Relaxed point defects in DyNdS2Cs2Se2 (Pm)

Each is one defect in a periodic cell, named by the atoms that it adds and removes. Nearby atoms may have rearranged, and its site needn't be the most stable one. Unless it was free, the lattice is the bulk crystal's, which may come from another functional.

Nd in place of one Se atom (Cs12Dy6Nd7S12Se11, charge +5), loosely relaxed in r2SCAN+rVV10:
48
Lattice="-4.8531 0 -8.1892 0 -12.6001 0 -9.7011 0 8.1855" pbc="T T T"
Cs -5.988 -10.498 -4.17
Cs -6.003 -6.326 -4.219
Cs -6.012 -2.073 -4.221
Se -8.424 -10.497 -1.676
Se -12.201 -8.322 -1.71
Se -1.128 -6.459 -1.684
Se -8.342 -6.284 -1.7
Se -12.198 -4.193 -1.743
Se -4.786 -4.191 -1.693
Se -8.344 -2.111 -1.698
Se -1.133 -1.92 -1.672
Se -12.204 -0.078 -1.706
Se -4.579 -12.295 -1.466
Se -4.558 -8.709 -1.488
Nd -1.871 -10.505 -0.683
Nd -10.935 -10.501 -0.186
Nd -10.794 -6.195 -0.133
Dy -7.177 -4.197 -0.055
Nd -10.79 -2.197 -0.126
Dy -7.473 -8.333 -0.017
Nd -3.618 -6.28 -0.039
Nd -3.614 -2.116 -0.02
Dy -7.474 -0.063 -0.015
Dy -14.246 -7.923 0.094
Dy -14.241 -0.467 0.105
S -13.855 -10.494 0.779
Nd -4.465 -10.491 0.764
S -2.252 -12.387 1.29
S -2.246 -8.601 1.274
S -6.072 -6.382 1.32
S -6.078 -2.016 1.329
S -9.771 -12.589 1.38
S -9.768 -8.401 1.371
S -9.523 -4.199 1.357
S -2.276 -4.205 1.378
S -13.249 -6.056 1.477
S -13.249 -2.342 1.48
S -6.793 -10.493 1.742
Cs -12.197 -8.304 3.771
Cs -8.436 -6.294 3.849
Cs -12.204 -0.092 3.781
Cs -4.846 -4.201 3.885
Cs -8.443 -2.102 3.854
Cs -4.878 -8.325 4.023
Cs -11.901 -4.197 4.015
Cs -4.888 -0.071 4.028
Cs -8.925 -10.499 4.151
Dy -9.679 -4.198 8.053

Nd in place of one Se atom (Cs12Dy6Nd7S12Se11, charge -1, atomic moments summing to 1 μB), relaxed in r2SCAN+rVV10:
48
Lattice="-4.8531 0 -8.1892 0 -12.6001 0 -9.7011 0 8.1855" pbc="T T T"
Cs -6.078 -10.237 -4.507
Cs -6.091 -2.384 -4.534
Cs -6.046 -6.277 -4.279
Cs -9.593 -8.382 -4.177
Nd -6.129 -0.05 -2.253
Se -12.129 -8.409 -1.658
Se -4.938 -8.42 -1.726
Se -1.143 -6.292 -1.712
Se -12.123 -4.189 -1.66
Se -4.957 -4.127 -1.694
Se -12.152 -0.002 -1.663
Se -1.19 -10.519 -1.623
Se -8.38 -6.299 -1.585
Se -1.189 -2.07 -1.617
Se -8.255 -10.644 -1.496
Se -8.284 -1.982 -1.497
Nd -3.644 -6.305 -0.102
Nd -3.714 -10.555 -0.041
Nd -10.88 -10.52 -0.009
Dy -7.222 -8.396 0.04
Nd -10.88 -6.308 -0.007
Nd -10.896 -2.083 0.009
Nd -3.695 -2.026 0.001
Dy -7.228 -4.204 0.052
Dy -7.308 -12.582 0.588
S -2.386 -4.24 1.338
S -13.379 -10.479 1.374
S -2.401 -8.375 1.351
S -13.411 -6.303 1.379
S -6.06 -6.302 1.449
S -9.621 -4.204 1.449
S -13.387 -2.119 1.374
S -2.356 -12.589 1.466
S -9.616 -8.412 1.454
S -6.093 -10.377 1.627
S -6.095 -2.214 1.634
S -9.795 -0.006 1.621
Cs -12.124 -8.427 3.928
Cs -8.423 -6.308 3.937
Cs -12.13 -4.153 3.94
Cs -12.2 -12.586 3.963
Cs -8.541 -10.476 4.024
Cs -4.761 -4.226 4.015
Cs -8.539 -2.133 4.025
Cs -4.824 -0.001 3.986
Dy -9.707 -8.401 8.114
Dy -9.705 -4.2 8.105
Dy -9.705 -12.593 8.17

Nd in place of one Se atom (Cs12Dy6Nd7S12Se11, charge -3), relaxed in r2SCAN+rVV10:
48
Lattice="-4.8531 0 -8.1892 0 -12.6001 0 -9.7011 0 8.1855" pbc="T T T"
Cs -6.328 -2.439 -4.732
Cs -6.082 -10.41 -4.331
Cs -6.02 -6.296 -4.267
Cs -9.609 -12.563 -4.165
Cs -2.547 -12.582 -4.247
Nd -5.544 -0.875 -2.221
Se -12.162 -12.564 -1.668
Se -12.146 -8.377 -1.666
Se -4.946 -8.435 -1.724
Se -1.153 -6.29 -1.743
Se -12.139 -4.171 -1.675
Se -4.954 -3.934 -1.69
Se -1.177 -10.498 -1.649
Se -8.378 -6.246 -1.601
Se -1.241 -2.044 -1.597
Se -8.326 -10.574 -1.521
Se -8.293 -1.944 -1.529
Nd -3.683 -6.285 -0.144
Dy -0.005 -12.591 -0.001
Nd -10.884 -10.499 0.001
Nd -3.649 -10.508 -0.003
Dy -7.248 -8.381 0.016
Nd -10.891 -6.267 -0.011
Nd -10.871 -2.045 -0.001
Dy -7.252 -4.125 0.057
Nd -3.642 -2.062 0.239
Dy -7.278 -12.563 0.409
S -2.369 -4.409 1.329
S -13.406 -10.458 1.392
S -2.379 -8.354 1.404
S -13.404 -6.286 1.384
S -6.094 -6.286 1.434
S -13.409 -2.111 1.391
S -2.316 -12.515 1.498
S -9.628 -8.376 1.463
S -9.653 -4.183 1.482
S -9.763 -12.577 1.598
S -6.081 -10.38 1.571
S -6.161 -2.164 1.702
Cs -12.15 -8.423 3.919
Cs -8.438 -6.268 3.927
Cs -12.194 -4.105 3.938
Cs -8.501 -10.464 3.99
Cs -4.741 -8.363 3.999
Cs -4.816 -4.258 3.979
Cs -8.596 -2.09 4.037
Dy -9.73 -8.371 8.13
Dy -9.72 -4.177 8.1

Nd in place of one Se atom (Cs12Dy6Nd7S12Se11, charge +2, atomic moments summing to 0.5 μB), loosely relaxed in r2SCAN+rVV10:
48
Lattice="-4.8531 0 -8.1892 0 -12.6001 0 -9.7011 0 8.1855" pbc="T T T"
Cs -6.06 -10.167 -4.543
Cs -6.052 -2.43 -4.549
Cs -6.017 -6.3 -4.25
Cs -2.597 -0.002 -4.196
Nd -6.242 0 -2.201
Se -4.908 -8.568 -1.686
Se -12.121 -8.397 -1.665
Se -1.145 -6.301 -1.726
Se -12.123 -4.204 -1.666
Se -4.909 -4.031 -1.686
Se -12.15 0 -1.655
Se -1.219 -10.53 -1.621
Se -8.354 -6.298 -1.597
Se -1.222 -2.07 -1.618
Se -8.26 -10.649 -1.504
Se -8.261 -1.951 -1.505
Nd -3.649 -6.3 -0.164
Nd -10.946 -10.495 -0.001
Dy -7.227 -8.38 0.038
Nd -10.868 -6.3 -0.01
Dy -7.223 -4.219 0.041
Nd -10.944 -2.105 -0.002
Nd -3.582 -10.486 0.09
Nd -3.584 -2.109 0.094
Dy -7.441 -0.002 0.696
S -2.378 -8.317 1.343
S -2.379 -4.285 1.343
S -13.403 -10.472 1.355
S -9.591 -8.422 1.409
S -13.404 -6.298 1.361
S -6.039 -6.3 1.396
S -9.591 -4.176 1.41
S -13.401 -2.126 1.352
S -2.33 -12.598 1.508
S -9.885 -12.599 1.641
S -6.076 -10.459 1.564
S -6.077 -2.141 1.571
Cs -12.088 -8.415 3.91
Cs -8.417 -6.301 3.918
Cs -12.087 -4.186 3.911
Cs -4.781 -8.376 4.015
Cs -4.78 -4.224 4.017
Cs -4.869 0.001 4.024
Cs -8.553 -10.444 4.054
Cs -8.558 -2.156 4.054
Dy -9.678 -8.371 8.082
Dy -9.68 -4.231 8.082
Dy -9.698 0 8.142

Nd in place of one Se atom (Cs12Dy6Nd7S12Se11, charge +4, atomic moments summing to 0.6 μB), loosely relaxed in r2SCAN+rVV10:
48
Lattice="-4.8531 0 -8.1892 0 -12.6001 0 -9.7011 0 8.1855" pbc="T T T"
Cs -6.019 -10.499 -4.218
Cs -6.002 -6.355 -4.235
Cs -6.011 -2.042 -4.236
Se -12.185 -4.196 -1.752
Se -8.419 -10.496 -1.687
Se -12.192 -8.372 -1.689
Se -1.114 -6.477 -1.683
Se -8.339 -6.282 -1.689
Se -4.785 -4.191 -1.704
Se -8.341 -2.111 -1.687
Se -1.116 -1.918 -1.679
Se -12.198 -0.026 -1.684
Se -4.678 -8.713 -1.459
Se -4.679 -12.284 -1.444
Nd -2.303 -10.492 -1.145
Nd -10.912 -10.498 -0.103
Nd -3.59 -6.294 -0.051
Nd -10.806 -6.214 -0.127
Nd -10.806 -2.181 -0.122
Dy -7.433 -8.369 -0.012
Dy -7.169 -4.196 -0.048
Nd -3.582 -2.101 -0.039
Dy -7.434 -0.024 -0.01
Dy -14.275 -8.094 0.104
Dy -14.28 -0.299 0.11
Nd -4.35 -10.498 0.968
S -2.229 -12.359 1.195
S -13.522 -10.495 1.18
S -2.23 -8.633 1.183
S -6.046 -6.375 1.331
S -6.049 -2.018 1.334
S -9.738 -8.36 1.384
S -13.295 -6.126 1.43
S -9.529 -4.198 1.359
S -2.278 -4.204 1.375
S -13.298 -2.272 1.431
S -9.741 -0.032 1.388
S -6.821 -10.493 1.723
Cs -12.165 -8.308 3.758
Cs -12.173 -0.09 3.763
Cs -8.428 -6.308 3.861
Cs -4.83 -4.201 3.886
Cs -8.432 -2.089 3.863
Cs -11.93 -4.197 3.981
Cs -4.894 -8.322 4.06
Cs -4.904 -0.073 4.062
Cs -8.906 -10.499 4.167
Dy -9.671 -4.2 8.042

Nd in place of one Se atom (Cs12Dy6Nd7S12Se11, charge -2, atomic moments summing to 0.5 μB), relaxed in r2SCAN+rVV10:
48
Lattice="-4.8531 0 -8.1892 0 -12.6001 0 -9.7011 0 8.1855" pbc="T T T"
Cs -6.299 -2.437 -4.723
Cs -6.115 -10.395 -4.321
Cs -6.028 -6.319 -4.262
Cs -9.61 -12.546 -4.15
Nd -5.46 -0.879 -2.179
Se -12.16 -12.563 -1.662
Se -1.183 -10.498 -1.656
Se -12.146 -8.37 -1.667
Se -4.964 -8.441 -1.706
Se -1.156 -6.291 -1.749
Se -12.133 -4.165 -1.675
Se -4.936 -3.951 -1.672
Se -8.382 -6.239 -1.593
Se -1.244 -2.056 -1.598
Se -8.342 -10.552 -1.522
Se -8.284 -1.942 -1.544
Nd -3.683 -6.3 -0.147
Dy -0.016 -12.585 -0.021
Nd -10.897 -10.471 -0.008
Nd -3.671 -10.519 -0.016
Dy -7.258 -8.369 0.023
Nd -10.898 -6.269 -0.007
Nd -10.887 -2.061 -0.018
Dy -7.245 -4.127 0.059
Nd -3.624 -2.086 0.267
Dy -7.309 -12.528 0.401
S -2.352 -4.416 1.336
S -13.409 -10.468 1.388
S -2.384 -8.37 1.383
S -13.412 -6.287 1.379
S -6.088 -6.275 1.434
S -13.403 -2.112 1.374
S -2.318 -12.518 1.491
S -9.636 -8.374 1.462
S -9.647 -4.179 1.467
S -9.764 -12.581 1.575
S -6.103 -10.392 1.578
S -6.17 -2.139 1.691
Cs -12.193 -12.585 3.946
Cs -12.17 -8.418 3.923
Cs -8.435 -6.271 3.924
Cs -12.178 -4.118 3.935
Cs -8.514 -10.444 4.011
Cs -4.741 -8.36 3.999
Cs -4.8 -4.243 3.988
Cs -8.596 -2.096 4.039
Dy -9.734 -8.38 8.128
Dy -9.723 -4.204 8.084

Nd in place of one Cs atom (Cs11Dy6Nd7S12Se12, charge +2), loosely relaxed in r2SCAN+rVV10:
48
Lattice="-4.8531 0 -8.1892 0 -12.6001 0 -9.7011 0 8.1855" pbc="T T T"
Cs -6.087 -10.497 -4.214
Cs -2.589 -8.342 -4.249
Cs -6.069 -6.306 -4.241
Cs -6.073 -2.088 -4.238
Cs -2.596 -0.054 -4.245
Se -12.193 -12.48 -1.843
Se -12.19 -8.518 -1.848
Se -1.16 -6.306 -1.667
Se -4.912 -4.197 -1.674
Se -1.162 -2.086 -1.665
Se -4.951 -12.564 -1.598
Se -4.95 -8.429 -1.601
Se -8.435 -6.333 -1.575
Se -12.118 -4.191 -1.619
Se -8.439 -2.059 -1.571
Se -8.452 -10.5 -1.519
Dy -0.033 -8.365 -0.031
Nd -10.882 -6.289 0.001
Nd -3.642 -6.288 -0.035
Dy -7.238 -4.196 -0.016
Nd -10.877 -2.114 0.012
Nd -3.644 -2.105 -0.033
Dy -0.035 -0.031 -0.026
Nd -10.852 -10.497 0.127
Nd -3.771 -10.495 0.057
Dy -7.283 -8.386 0.078
Dy -7.283 -0.01 0.081
S -13.439 -10.496 1.339
S -13.404 -6.341 1.332
S -13.404 -2.052 1.336
S -2.328 -12.562 1.377
S -2.324 -8.428 1.374
S -6.106 -6.279 1.432
S -9.673 -4.202 1.403
S -2.334 -4.195 1.411
S -6.106 -2.114 1.436
S -9.643 -12.54 1.621
S -6.194 -10.496 1.628
S -9.648 -8.439 1.609
Cs -8.461 -6.179 3.94
Cs -12.168 -4.2 3.939
Cs -8.466 -2.237 3.936
Cs -4.705 -8.348 3.951
Cs -4.804 -4.196 3.969
Cs -4.709 -0.051 3.953
Nd -8.479 -10.505 4.681
Se -10.778 -10.499 6.317
Dy -9.708 -4.197 8.121

Nd in place of one Cs atom (Cs11Dy6Nd7S12Se12, charge +1, atomic moments summing to 0.5 μB), loosely relaxed in r2SCAN+rVV10:
48
Lattice="-4.8531 0 -8.1892 0 -12.6001 0 -9.7011 0 8.1855" pbc="T T T"
Cs -2.566 -8.339 -4.251
Cs -2.568 -0.057 -4.255
Cs -6.085 -10.498 -4.224
Cs -6.075 -6.323 -4.238
Cs -6.079 -2.074 -4.239
Se -12.178 -12.481 -1.823
Se -12.169 -8.526 -1.829
Se -1.174 -6.28 -1.666
Se -4.924 -4.2 -1.66
Se -1.176 -2.107 -1.673
Se -4.958 -12.568 -1.577
Se -4.957 -8.425 -1.593
Se -12.124 -4.186 -1.59
Se -8.426 -10.498 -1.522
Se -8.428 -6.356 -1.55
Se -8.43 -2.04 -1.55
Nd -10.907 -10.502 0.037
Nd -3.727 -10.488 0.028
Nd -10.904 -6.332 -0.007
Nd -3.641 -6.295 -0.021
Dy -7.282 -4.198 0.018
Nd -10.894 -2.061 0.008
Nd -3.636 -2.109 -0.019
Dy -7.297 -12.586 0.128
Dy -7.288 -8.41 0.127
S -13.451 -10.495 1.325
S -13.412 -6.345 1.336
S -13.406 -2.047 1.347
S -2.32 -12.551 1.362
S -2.31 -8.436 1.366
S -9.684 -4.204 1.418
S -2.349 -4.203 1.444
S -6.099 -6.276 1.454
S -6.097 -2.114 1.452
S -9.615 -12.488 1.681
S -6.169 -10.499 1.677
S -9.617 -8.494 1.668
Cs -12.151 -4.203 3.923
Cs -4.731 -8.363 3.98
Cs -8.461 -6.226 3.977
Cs -4.823 -4.198 4.003
Cs -8.471 -2.174 3.963
Cs -4.737 -0.038 3.984
Nd -8.541 -10.495 4.318
Se -10.751 -10.504 6.271
Dy -9.704 -8.385 8.085
Dy -9.706 -4.192 8.14
Dy -9.702 -0.016 8.092

Dy in place of one S atom (Cs12Dy7Nd6S11Se12, charge +1, atomic moments summing to 1.2 μB), relaxed in r2SCAN+rVV10:
48
Lattice="-4.8531 0 -8.1892 0 -12.6001 0 -9.7011 0 8.1855" pbc="T T T"
Dy -4.851 0 -8.158
Dy -4.869 -8.392 -8.113
Dy -4.875 -4.214 -8.113
Cs -6 -10.459 -4.294
Cs -6.015 -2.147 -4.289
Cs -2.482 -8.434 -4.154
Cs -6.143 -6.307 -4.166
Cs -2.476 -4.17 -4.152
Se -4.655 -12.593 -1.829
Se -8.507 -10.383 -1.826
Se -8.518 -2.216 -1.786
Se -4.956 -8.425 -1.592
Se -8.538 -6.305 -1.601
Se -1.174 -6.303 -1.562
Se -4.953 -4.183 -1.596
Se -12.177 -0.01 -1.637
Se -1.187 -10.483 -1.541
Se -12.158 -8.344 -1.514
Se -12.164 -4.26 -1.51
Se -1.183 -2.117 -1.543
Dy -7.17 -0.004 -0.767
Nd -10.885 -10.519 -0.013
Nd -3.633 -10.503 0.008
Dy -7.359 -8.386 -0.04
Nd -3.687 -6.302 0.007
Dy -7.354 -4.227 -0.037
Nd -10.919 -2.107 0.008
Nd -3.64 -2.097 0.004
Nd -10.925 -6.301 0.147
S -6.335 -10.676 1.325
S -6.324 -1.932 1.301
S -13.363 -10.519 1.426
S -6.21 -6.303 1.404
S -13.386 -2.082 1.439
S -9.621 -8.465 1.524
S -2.421 -8.403 1.481
S -13.443 -6.304 1.529
S -2.424 -4.201 1.48
S -9.623 -4.142 1.523
S -2.395 -0.002 1.472
Dy -8.07 -0.006 2.047
Cs -4.978 -8.358 3.922
Cs -4.973 -4.246 3.933
Cs -11.987 -12.593 3.952
Cs -8.513 -6.298 4.027
Cs -4.814 -0.012 3.956
Cs -8.521 -10.208 4.282
Cs -8.499 -2.403 4.262

Dy in place of one S atom (Cs12Dy7Nd6S11Se12, charge +3, atomic moments summing to 1 μB), relaxed in r2SCAN+rVV10:
48
Lattice="-4.8531 0 -8.1892 0 -12.6001 0 -9.7011 0 8.1855" pbc="T T T"
Cs -6.016 -10.41 -4.275
Cs -6.068 -6.281 -4.215
Cs -2.508 -4.165 -4.19
Cs -6.21 -2.05 -4.169
Se -4.681 -12.563 -1.775
Se -8.478 -10.373 -1.682
Se -12.172 -8.394 -1.669
Se -12.311 -4.424 -1.658
Se -12.22 -12.545 -1.624
Se -1.114 -10.474 -1.644
Se -4.925 -8.358 -1.638
Se -8.507 -6.263 -1.627
Se -1.197 -6.287 -1.615
Se -4.923 -4.126 -1.632
Se -1.207 -2.096 -1.535
Se -8.558 -1.874 -1.314
Dy -6.919 -12.169 -0.356
Nd -11.451 -2.247 -0.167
Nd -10.978 -10.395 -0.068
Dy -7.189 -4.4 -0.126
Nd -3.533 -10.398 -0.031
Dy -0.008 -8.372 -0.004
Dy -7.267 -8.34 -0.022
Nd -3.645 -6.292 -0.014
Nd -3.593 -2.056 0.022
Dy -0.086 -12.525 0.05
Nd -10.965 -6.363 0.051
Dy -0.153 -4.276 0.085
S -13.369 -10.484 1.408
S -6.069 -10.394 1.389
S -9.646 -8.435 1.437
S -2.339 -8.341 1.442
S -6.159 -6.259 1.436
S -9.678 -4.087 1.436
Dy -8.623 -1.72 1.365
S -2.401 -12.534 1.479
S -13.419 -6.298 1.452
S -2.454 -4.184 1.503
S -13.583 -2.101 1.483
S -6.117 -1.969 1.495
Cs -12.061 -12.579 3.906
Cs -8.469 -10.486 3.92
Cs -4.843 -8.311 3.924
Cs -8.574 -6.366 3.927
Cs -4.851 -12.482 3.968
Cs -12.169 -8.398 3.992
Cs -4.896 -4.143 4.006
Cs -8.595 -2.222 4.46

Dy in place of one S atom (Cs12Dy7Nd6S11Se12, charge +5), relaxed in r2SCAN+rVV10:
48
Lattice="-4.8531 0 -8.1892 0 -12.6001 0 -9.7011 0 8.1855" pbc="T T T"
Dy -4.867 -4.199 -8.123
Cs -5.846 -10.498 -4.266
Cs -2.748 -4.196 -4.348
Cs -6.156 -6.305 -4.155
Cs -6.158 -2.091 -4.154
Se -8.049 -10.5 -1.767
Se -1.371 -5.983 -1.797
Se -1.365 -2.401 -1.794
Se -4.807 -8.386 -1.623
Se -5.017 -4.199 -1.599
Se -4.803 -0.009 -1.623
Se -1.026 -10.496 -1.48
Se -8.499 -6.339 -1.531
Se -12.17 -4.197 -1.51
Se -8.5 -2.062 -1.533
Se -12.271 -12.436 -1.312
Se -12.265 -8.559 -1.334
Dy -0.407 -7.789 -0.231
Dy -0.399 -0.601 -0.218
Nd -10.158 -10.501 -0.141
Dy -13.424 -10.486 -0.004
Dy -7.124 -8.297 0.033
Dy -7.338 -4.198 0.044
Dy -7.123 -0.105 0.03
Nd -3.712 -10.494 0.075
Nd -10.862 -6.247 0.126
Nd -3.793 -6.203 0.069
Nd -10.857 -2.154 0.133
Nd -3.792 -2.194 0.069
S -6.099 -10.5 1.442
S -2.306 -8.382 1.431
S -13.504 -6.372 1.395
S -13.505 -2.036 1.4
S -2.31 -0.009 1.433
S -9.566 -12.565 1.495
S -9.572 -8.433 1.494
S -6.158 -6.265 1.504
S -2.356 -4.197 1.47
S -6.157 -2.13 1.504
S -9.683 -4.203 1.592
Cs -8.347 -10.504 3.915
Cs -4.834 -8.374 3.983
Cs -12.09 -8.321 4.007
Cs -8.406 -6.294 4.043
Cs -8.402 -2.109 4.043
Cs -12.087 -0.067 4.004
Cs -4.838 -0.029 3.986
Cs -4.838 -4.199 4.072

Dy in place of one S atom (Cs12Dy7Nd6S11Se12, charge -1), loosely relaxed in r2SCAN+rVV10:
48
Lattice="-4.8531 0 -8.1892 0 -12.6001 0 -9.7011 0 8.1855" pbc="T T T"
Cs -6.049 -2.155 -4.262
Cs -6.233 -10.56 -4.162
Cs -6.061 -6.346 -4.226
Se -4.759 -0.064 -1.751
Se -4.92 -8.452 -1.662
Se -4.904 -4.248 -1.672
Se -8.425 -2.207 -1.691
Se -1.221 -10.522 -1.583
Se -12.307 -8.204 -1.65
Se -8.454 -6.357 -1.641
Se -1.209 -6.326 -1.636
Se -12.128 -4.175 -1.613
Se -1.129 -2.154 -1.633
Se -12.291 -0.027 -1.635
Se -8.536 -10.672 -1.434
Dy -7.009 -0.256 -0.175
Nd -11.258 -10.359 -0.056
Nd -3.696 -10.549 0.007
Dy -0.107 -8.401 0.04
Dy -7.24 -8.335 -0.023
Nd -3.638 -6.333 -0.024
Dy -14.524 -4.237 -0.019
Dy -7.271 -4.245 -0.035
Nd -3.581 -2.182 -0.031
Nd -10.878 -2.027 0
Dy -0.064 -0.026 0.014
Nd -10.905 -6.317 0.053
Dy -8.923 -11.199 1.335
S -6.206 -10.581 1.416
S -9.605 -8.473 1.429
S -6.137 -6.35 1.447
S -2.341 -4.27 1.445
S -9.618 -4.155 1.445
S -6.038 -2.257 1.423
S -13.398 -2.131 1.413
S -13.62 -10.493 1.501
S -2.45 -8.415 1.51
S -13.42 -6.311 1.471
S -2.425 -0.055 1.485
Cs -12.126 -8.512 3.916
Cs -8.554 -6.233 3.936
Cs -12.071 -0.025 3.925
Cs -4.898 -8.459 4.007
Cs -4.85 -4.281 3.971
Cs -12.131 -4.213 3.956
Cs -8.439 -2.156 3.951
Cs -4.99 -0.056 3.961
Cs -8.42 -10.348 4.324

Dy in place of one S atom (Cs12Dy7Nd6S11Se12, charge -3), loosely relaxed in r2SCAN+rVV10:
48
Lattice="-4.8531 0 -8.1892 0 -12.6001 0 -9.7011 0 8.1855" pbc="T T T"
Cs -6.096 -10.515 -4.25
Cs -6.098 -2.1 -4.253
Cs -6.048 -6.305 -4.238
Cs -2.629 -0.019 -4.205
Se -8.424 -10.453 -1.696
Se -4.89 -8.41 -1.685
Se -8.435 -6.302 -1.658
Se -1.177 -6.303 -1.655
Se -4.892 -4.193 -1.685
Se -8.42 -2.157 -1.713
Se -12.252 -0.002 -1.72
Se -4.907 -0.006 -1.665
Se -1.161 -10.5 -1.631
Se -12.16 -8.396 -1.606
Se -12.149 -4.192 -1.593
Se -1.167 -2.107 -1.63
Dy -7.309 -0.01 -0.09
Nd -10.903 -10.587 0.032
Nd -3.651 -10.507 -0.018
Dy -7.302 -8.429 -0.021
Nd -10.877 -6.299 0.014
Nd -3.641 -6.298 -0.043
Dy -7.306 -4.168 -0.023
Nd -3.648 -2.101 -0.015
Nd -10.886 -1.996 0.047
Dy -14.517 -0.003 -0.019
S -13.491 -10.473 1.44
S -6.098 -10.477 1.416
S -13.399 -6.305 1.444
S -6.114 -6.301 1.405
S -13.497 -2.133 1.437
S -6.106 -2.124 1.417
S -9.592 -8.357 1.472
S -2.382 -8.384 1.451
S -9.596 -4.233 1.468
S -2.383 -4.224 1.453
S -2.395 -0.002 1.457
Dy -9.669 -0.003 1.979
Cs -12.08 -8.476 3.908
Cs -12.081 -4.132 3.911
Cs -4.881 -8.394 3.968
Cs -8.468 -6.3 3.958
Cs -4.883 -4.219 3.969
Cs -4.941 -0.004 3.957
Cs -8.385 -10.318 4.057
Cs -8.393 -2.293 4.071
Dy -9.693 -8.415 8.167
Dy -9.686 -4.185 8.168

Dy in place of one S atom (Cs12Dy7Nd6S11Se12, charge +2, atomic moments summing to 0.8 μB), loosely relaxed in r2SCAN+rVV10:
48
Lattice="-4.8531 0 -8.1892 0 -12.6001 0 -9.7011 0 8.1855" pbc="T T T"
Cs -6.016 -10.402 -4.295
Cs -6.092 -6.284 -4.212
Cs -2.516 -4.162 -4.194
Cs -6.191 -2.047 -4.179
Se -4.686 -12.557 -1.776
Se -12.253 -12.532 -1.67
Se -8.477 -10.339 -1.73
Se -1.124 -10.466 -1.629
Se -12.145 -8.421 -1.61
Se -4.913 -8.349 -1.649
Se -1.189 -6.29 -1.616
Se -8.504 -6.244 -1.617
Se -12.288 -4.491 -1.63
Se -4.929 -4.134 -1.632
Se -1.217 -2.111 -1.528
Se -8.539 -1.902 -1.346
Dy -6.98 -12.189 -0.4
Nd -11.396 -2.232 -0.237
Dy -7.234 -4.303 -0.098
Dy -0.077 -12.548 0.031
Nd -10.926 -10.487 -0.019
Nd -3.551 -10.401 -0.031
Dy -14.543 -8.38 -0.008
Dy -7.272 -8.316 -0.033
Nd -3.646 -6.275 -0.018
Nd -3.63 -2.052 0.018
Nd -10.94 -6.358 0.086
Dy -0.131 -4.271 0.084
S -13.377 -10.496 1.405
S -6.085 -10.4 1.354
S -9.624 -8.449 1.446
S -2.348 -8.341 1.435
S -6.151 -6.248 1.424
S -2.402 -12.534 1.471
S -13.423 -6.31 1.476
S -2.443 -4.181 1.5
S -9.675 -4.036 1.455
S -13.55 -2.105 1.464
S -6.148 -1.983 1.475
Dy -8.702 -1.559 1.469
Cs -12.067 -12.581 3.925
Cs -8.451 -10.448 3.945
Cs -4.865 -8.295 3.923
Cs -8.549 -6.396 3.937
Cs -4.891 -12.479 3.955
Cs -12.146 -8.415 3.989
Cs -4.883 -4.136 4.004
Cs -8.567 -2.375 4.466

Dy in place of one S atom (Cs12Dy7Nd6S11Se12, charge +4, atomic moments summing to 0.4 μB), loosely relaxed in r2SCAN+rVV10:
48
Lattice="-4.8531 0 -8.1892 0 -12.6001 0 -9.7011 0 8.1855" pbc="T T T"
Cs -6.012 -10.394 -4.285
Cs -2.477 -8.396 -4.183
Cs -6.069 -6.277 -4.2
Cs -2.535 -4.187 -4.154
Cs -6.185 -2.054 -4.187
Se -4.641 -12.544 -1.808
Se -8.473 -10.413 -1.659
Se -12.172 -8.38 -1.666
Se -12.327 -4.413 -1.676
Se -12.214 -12.565 -1.636
Se -1.11 -10.468 -1.627
Se -4.931 -8.363 -1.614
Se -8.519 -6.253 -1.607
Se -1.196 -6.286 -1.606
Se -4.936 -4.109 -1.613
Se -1.196 -2.093 -1.522
Se -8.572 -1.842 -1.324
Dy -6.84 -12.199 -0.419
Nd -11.463 -2.281 -0.227
Nd -10.998 -10.397 -0.08
Dy -7.175 -4.418 -0.113
Nd -3.516 -10.384 -0.011
Dy -7.275 -8.359 -0.017
Dy -0.013 -8.362 0.01
Nd -3.644 -6.287 -0.007
Nd -3.564 -2.058 0.026
Dy -0.076 -12.515 0.056
Nd -10.977 -6.395 0.058
Dy -0.17 -4.288 0.098
Dy -8.648 -1.718 1.304
S -13.364 -10.481 1.407
S -6.103 -10.46 1.383
S -9.661 -8.448 1.431
S -6.168 -6.268 1.444
S -2.396 -12.539 1.479
S -2.341 -8.328 1.451
S -13.41 -6.285 1.457
S -2.457 -4.172 1.513
S -9.691 -4.026 1.475
S -13.524 -2.106 1.475
S -6.168 -1.918 1.479
Cs -12.027 -12.56 3.899
Cs -8.477 -10.472 3.947
Cs -4.84 -8.329 3.935
Cs -8.594 -6.385 3.925
Cs -4.84 -12.478 3.966
Cs -4.893 -4.146 3.991
Cs -8.618 -2.213 4.43

Dy in place of one S atom (Cs12Dy7Nd6S11Se12, charge -2, atomic moments summing to 1.7 μB), relaxed in r2SCAN+rVV10:
48
Lattice="-4.8531 0 -8.1892 0 -12.6001 0 -9.7011 0 8.1855" pbc="T T T"
Cs -6.098 -10.508 -4.256
Cs -6.114 -2.103 -4.251
Cs -6.065 -6.305 -4.245
Cs -2.657 -0.035 -4.178
Se -8.446 -10.474 -1.696
Se -1.172 -10.494 -1.662
Se -4.896 -8.41 -1.695
Se -8.438 -6.298 -1.656
Se -1.166 -6.306 -1.651
Se -4.898 -4.196 -1.694
Se -8.451 -2.135 -1.683
Se -1.18 -2.122 -1.65
Se -12.227 -0.004 -1.688
Se -4.902 -0.002 -1.677
Se -12.158 -8.326 -1.606
Se -12.161 -4.255 -1.604
Nd -3.648 -6.302 -0.05
Dy -7.307 -0.013 -0.08
Nd -10.922 -10.522 0.014
Nd -3.67 -10.516 -0.029
Dy -7.293 -8.426 -0.041
Nd -10.878 -6.292 0.038
Dy -7.294 -4.187 -0.034
Nd -3.662 -2.097 -0.025
Nd -10.898 -2.05 0.05
S -13.501 -10.506 1.401
S -6.101 -10.443 1.413
S -2.378 -8.388 1.43
S -13.414 -6.305 1.438
S -6.119 -6.307 1.391
S -2.379 -4.222 1.433
S -6.101 -2.153 1.407
S -13.496 -2.112 1.419
S -2.391 -0.005 1.44
S -9.576 -8.383 1.463
S -9.576 -4.244 1.472
Dy -9.585 -12.516 2.221
Cs -12.093 -8.493 3.885
Cs -8.471 -6.307 3.948
Cs -12.098 -4.142 3.906
Cs -4.955 -0.006 3.929
Cs -4.852 -8.372 3.959
Cs -4.873 -4.23 3.959
Cs -8.299 -10.22 4.132
Cs -8.353 -2.359 4.075
Dy -9.704 -0.009 8.135
Dy -9.701 -8.422 8.169
Dy -9.687 -4.187 8.168
